Relaxed structures: Fm-3m PbSe(100) on F-43m GaAs(110)

6 cells of PbSe(100) on 5 of GaAs(110), with [01-3] along [1-11]; the film is strained by +2.8% and −3.1% in the plane and +0.3% along its normal. The learned potential PET-MAD placed the film on the substrate, for up to three pairs of terminations. DFT then relaxed up to 6 Å on each side of the interface, with the rest of the substrate held and the rest of the film rigid, and the same atoms of each slab alone.

The interface (60 As, 60 Ga, 48 Pb and 48 Se atoms), relaxed in r2SCAN+rVV10:
216
Lattice="-7.9899 5.6497 0 -3.9949 -11.2994 0 0 0 60.48" pbc="T T F"
As -4.003 -10.071 6.787
As -7.998 -4.421 6.787
As -4.003 -4.421 6.787
As -7.998 1.229 6.787
As -4.003 1.229 6.787
Ga -6 -8.879 7.457
Ga -9.995 -3.229 7.457
Ga -6 -3.229 7.457
Ga -2.005 -3.229 7.457
Ga -6 2.421 7.457
Ga -3.996 -11.285 8.941
Ga -7.991 -5.635 8.941
Ga -3.996 -5.635 8.941
Ga -7.991 0.015 8.941
Ga -3.996 0.015 8.941
As -9.99 -7.053 9.041
As -5.995 -7.053 9.041
As -9.99 -1.403 9.041
As -5.995 -1.403 9.041
As -2 -1.403 9.041
As -3.996 -9.912 11.007
Ga -5.992 -8.489 11.038
As -7.991 -4.263 11.007
As -3.996 -4.263 11.007
Ga -9.988 -2.839 11.038
Ga -5.992 -2.839 11.038
Ga -1.998 -2.839 11.038
As -7.991 1.387 11.007
As -3.996 1.387 11.007
Ga -5.993 2.811 11.038
As -5.992 -7.062 13.02
Ga -7.99 -5.65 13.02
Ga -3.995 -5.65 13.02
As -9.987 -1.412 13.02
As -5.992 -1.412 13.02
As -1.998 -1.412 13.02
Ga -7.99 0 13.02
Ga -3.995 0 13.02
Ga 0 0 13.02
As -5.992 4.237 13.02
As -3.995 -9.887 15.018
Ga -5.992 -8.475 15.018
As -7.99 -4.237 15.018
As -3.995 -4.237 15.018
Ga -9.987 -2.825 15.018
Ga -5.992 -2.825 15.018
Ga -1.998 -2.825 15.018
As -7.99 1.412 15.018
As -3.995 1.412 15.018
Ga -5.992 2.825 15.018
As -5.992 -7.062 17.015
Ga -7.99 -5.65 17.015
Ga -3.995 -5.65 17.015
As -9.987 -1.412 17.015
As -5.992 -1.412 17.015
As -1.998 -1.412 17.015
Ga -7.99 0 17.015
Ga -3.995 0 17.015
Ga 0 0 17.015
As -5.992 4.237 17.015
As -3.995 -9.887 19.012
Ga -5.992 -8.475 19.012
As -7.99 -4.237 19.012
As -3.995 -4.237 19.012
Ga -9.987 -2.825 19.012
Ga -5.992 -2.825 19.012
Ga -1.998 -2.825 19.012
As -7.99 1.412 19.012
As -3.995 1.412 19.012
Ga -5.992 2.825 19.012
As -5.992 -7.062 21.01
Ga -7.99 -5.65 21.01
Ga -3.995 -5.65 21.01
As -9.987 -1.412 21.01
As -5.992 -1.412 21.01
As -1.998 -1.412 21.01
Ga -7.99 0 21.01
Ga -3.995 0 21.01
Ga 0 0 21.01
As -5.992 4.237 21.01
As -3.995 -9.887 23.007
Ga -5.992 -8.475 23.007
As -7.99 -4.237 23.007
As -3.995 -4.237 23.007
Ga -9.987 -2.825 23.007
Ga -5.992 -2.825 23.007
Ga -1.998 -2.825 23.007
As -7.99 1.412 23.007
As -3.995 1.412 23.007
Ga -5.992 2.825 23.007
As -9.972 -7.058 25.003
As -5.989 -7.077 25.02
Ga -3.997 -5.651 25.023
Ga -11.973 -5.645 25.003
Ga -7.979 -5.643 25.004
As -9.998 -1.434 25.03
As -5.991 -1.421 24.985
As -1.996 -1.405 25
Ga -7.998 -0.026 24.971
Ga -3.998 -0.003 25.013
As -7.992 1.47 26.914
As -3.983 -9.879 27.036
Ga -6.021 -8.51 27.02
As -7.985 -4.195 27.022
As -3.993 -4.249 27.038
Ga -5.937 -2.785 27.008
Ga -2.034 -2.806 27.005
As -4.011 1.383 27.042
Ga -5.978 2.84 27.01
Ga -9.987 -2.762 27.113
Ga -7.993 -0.288 28.527
Ga -8.028 -6.013 28.637
Ga -8.014 5.217 28.593
Ga -4.026 -5.704 29.025
As -5.94 -1.442 29.05
Ga -3.803 -0.05 29.033
As -5.97 -7.186 29.059
As -1.999 -1.665 29.145
As -9.955 -1.464 29.231
As -6.01 4.007 29.182
Pb -7.236 -3.375 30.809
Se -4.638 -4.75 31.287
Se -3.209 0.95 31.266
Pb -5.862 -7.671 31.968
Pb -5.817 2.076 32.015
Pb -3.556 -2.042 32.096
Se -3.13 -8.642 32.202
Pb -11.631 -5.794 32.213
Se -8.845 -6.487 32.316
Se -6.891 -1.101 32.337
Pb -9.684 -0.288 32.284
Se -8.878 2.577 32.274
Pb -10.882 -3.018 35.118
Se -3.839 -2.073 35.111
Se -5.799 1.713 35.062
Se -7.918 5.445 35.132
Se -5.873 -7.714 35.25
Pb -8.816 -6.718 35.182
Pb -6.871 -1.171 35.213
Se -9.905 -0.21 35.22
Pb -8.816 2.598 35.162
Pb -4.99 -4.876 35.329
Se -7.825 -3.935 35.275
Pb -2.92 0.78 35.323
Pb -5.883 -7.712 38.291
Se -8.879 -6.771 38.291
Se -4.884 -4.888 38.291
Pb -7.881 -3.946 38.291
Se -10.877 -3.004 38.291
Pb -3.885 -2.063 38.291
Se -6.882 -1.121 38.291
Pb -9.878 -0.179 38.291
Se -2.887 0.762 38.291
Pb -5.883 1.704 38.291
Se -8.879 2.645 38.291
Pb -7.881 5.47 38.291
Se -5.883 -7.712 41.373
Pb -8.879 -6.771 41.373
Pb -4.884 -4.888 41.373
Se -7.881 -3.946 41.373
Pb -10.877 -3.004 41.373
Se -3.885 -2.063 41.373
Pb -6.882 -1.121 41.373
Se -9.878 -0.179 41.373
Pb -2.887 0.762 41.373
Se -5.883 1.704 41.373
Pb -8.879 2.645 41.373
Se -7.881 5.47 41.373
Pb -5.883 -7.712 44.454
Se -8.879 -6.771 44.454
Se -4.884 -4.888 44.454
Pb -7.881 -3.946 44.454
Se -10.877 -3.004 44.454
Pb -3.885 -2.063 44.454
Se -6.882 -1.121 44.454
Pb -9.878 -0.179 44.454
Se -2.887 0.762 44.454
Pb -5.883 1.704 44.454
Se -8.879 2.645 44.454
Pb -7.881 5.47 44.454
Se -5.883 -7.712 47.536
Pb -8.879 -6.771 47.536
Pb -4.884 -4.888 47.536
Se -7.881 -3.946 47.536
Pb -10.877 -3.004 47.536
Se -3.885 -2.063 47.536
Pb -6.882 -1.121 47.536
Se -9.878 -0.179 47.536
Pb -2.887 0.762 47.536
Se -5.883 1.704 47.536
Pb -8.879 2.645 47.536
Se -7.881 5.47 47.536
Pb -5.878 -7.716 50.738
Se -8.876 -6.773 50.727
Se -4.881 -4.89 50.727
Pb -7.875 -3.949 50.738
Se -10.873 -3.007 50.727
Pb -3.881 -2.066 50.738
Se -6.878 -1.123 50.727
Pb -9.873 -0.183 50.738
Se -2.883 0.76 50.727
Pb -5.878 1.7 50.738
Se -8.876 2.643 50.727
Pb -7.875 5.467 50.738
Se -5.868 -7.72 53.641
Pb -8.887 -6.777 53.614
Pb -4.892 -4.893 53.614
Se -7.866 -3.953 53.641
Pb -10.885 -3.01 53.614
Se -3.871 -2.07 53.641
Pb -6.89 -1.127 53.614
Se -9.863 -0.187 53.641
Pb -2.895 0.757 53.614
Se -5.868 1.696 53.641
Pb -8.887 2.64 53.614
Se -7.866 5.463 53.641

The strained slab of Fm-3m PbSe(100) alone (48 Pb and 48 Se atoms), relaxed in r2SCAN+rVV10:
96
Lattice="-7.9899 5.6497 0 -3.9949 -11.2994 0 0 0 34.56" pbc="T T F"
Se -8.796 -6.779 6.543
Se -4.802 -4.899 6.542
Se -10.794 -3.013 6.542
Se -6.798 -1.129 6.542
Se -2.805 0.751 6.542
Se -8.797 2.637 6.542
Pb -5.98 -7.69 6.601
Pb -7.977 -3.919 6.601
Pb -3.983 -2.039 6.6
Pb -9.974 -0.155 6.601
Pb -5.979 1.729 6.601
Pb -7.976 5.495 6.6
Se -5.842 -7.712 9.507
Pb -8.883 -6.759 9.48
Pb -4.888 -4.878 9.479
Se -7.838 -3.943 9.507
Pb -10.88 -2.993 9.479
Se -3.844 -2.063 9.506
Pb -6.885 -1.109 9.48
Se -9.836 -0.177 9.507
Pb -2.891 0.772 9.48
Se -5.841 1.707 9.508
Pb -8.882 2.657 9.479
Se -7.839 5.472 9.506
Pb -5.881 -7.698 12.657
Se -8.877 -6.756 12.657
Se -4.882 -4.873 12.657
Pb -7.878 -3.932 12.657
Se -10.874 -2.99 12.657
Pb -3.883 -2.048 12.657
Se -6.879 -1.107 12.657
Pb -9.876 -0.165 12.657
Se -2.885 0.776 12.657
Pb -5.881 1.718 12.657
Se -8.877 2.66 12.657
Pb -7.878 5.484 12.657
Se -5.881 -7.698 15.739
Pb -8.877 -6.756 15.739
Pb -4.882 -4.873 15.739
Se -7.878 -3.932 15.739
Pb -10.874 -2.99 15.739
Se -3.883 -2.048 15.739
Pb -6.879 -1.107 15.739
Se -9.876 -0.165 15.739
Pb -2.885 0.776 15.739
Se -5.881 1.718 15.739
Pb -8.877 2.66 15.739
Se -7.878 5.484 15.739
Pb -5.881 -7.698 18.82
Se -8.877 -6.756 18.82
Se -4.882 -4.873 18.82
Pb -7.878 -3.932 18.82
Se -10.874 -2.99 18.82
Pb -3.883 -2.048 18.82
Se -6.879 -1.107 18.82
Pb -9.876 -0.165 18.82
Se -2.885 0.776 18.82
Pb -5.881 1.718 18.82
Se -8.877 2.66 18.82
Pb -7.878 5.484 18.82
Se -5.881 -7.698 21.902
Pb -8.877 -6.756 21.902
Pb -4.882 -4.873 21.902
Se -7.878 -3.932 21.902
Pb -10.874 -2.99 21.902
Se -3.883 -2.048 21.902
Pb -6.879 -1.107 21.902
Se -9.876 -0.165 21.902
Pb -2.885 0.776 21.902
Se -5.881 1.718 21.902
Pb -8.877 2.66 21.902
Se -7.878 5.484 21.902
Pb -5.876 -7.702 25.105
Se -8.873 -6.759 25.094
Se -4.878 -4.876 25.094
Pb -7.873 -3.935 25.105
Se -10.871 -2.992 25.094
Pb -3.878 -2.052 25.105
Se -6.876 -1.109 25.094
Pb -9.871 -0.169 25.105
Se -2.881 0.774 25.094
Pb -5.876 1.715 25.105
Se -8.873 2.657 25.094
Pb -7.873 5.481 25.105
Se -5.866 -7.706 28.007
Pb -8.885 -6.762 27.98
Pb -4.89 -4.879 27.98
Se -7.863 -3.939 28.007
Pb -10.882 -2.996 27.98
Se -3.869 -2.056 28.007
Pb -6.887 -1.113 27.98
Se -9.861 -0.173 28.007
Pb -2.892 0.771 27.98
Se -5.866 1.711 28.007
Pb -8.885 2.654 27.98
Se -7.863 5.477 28.007
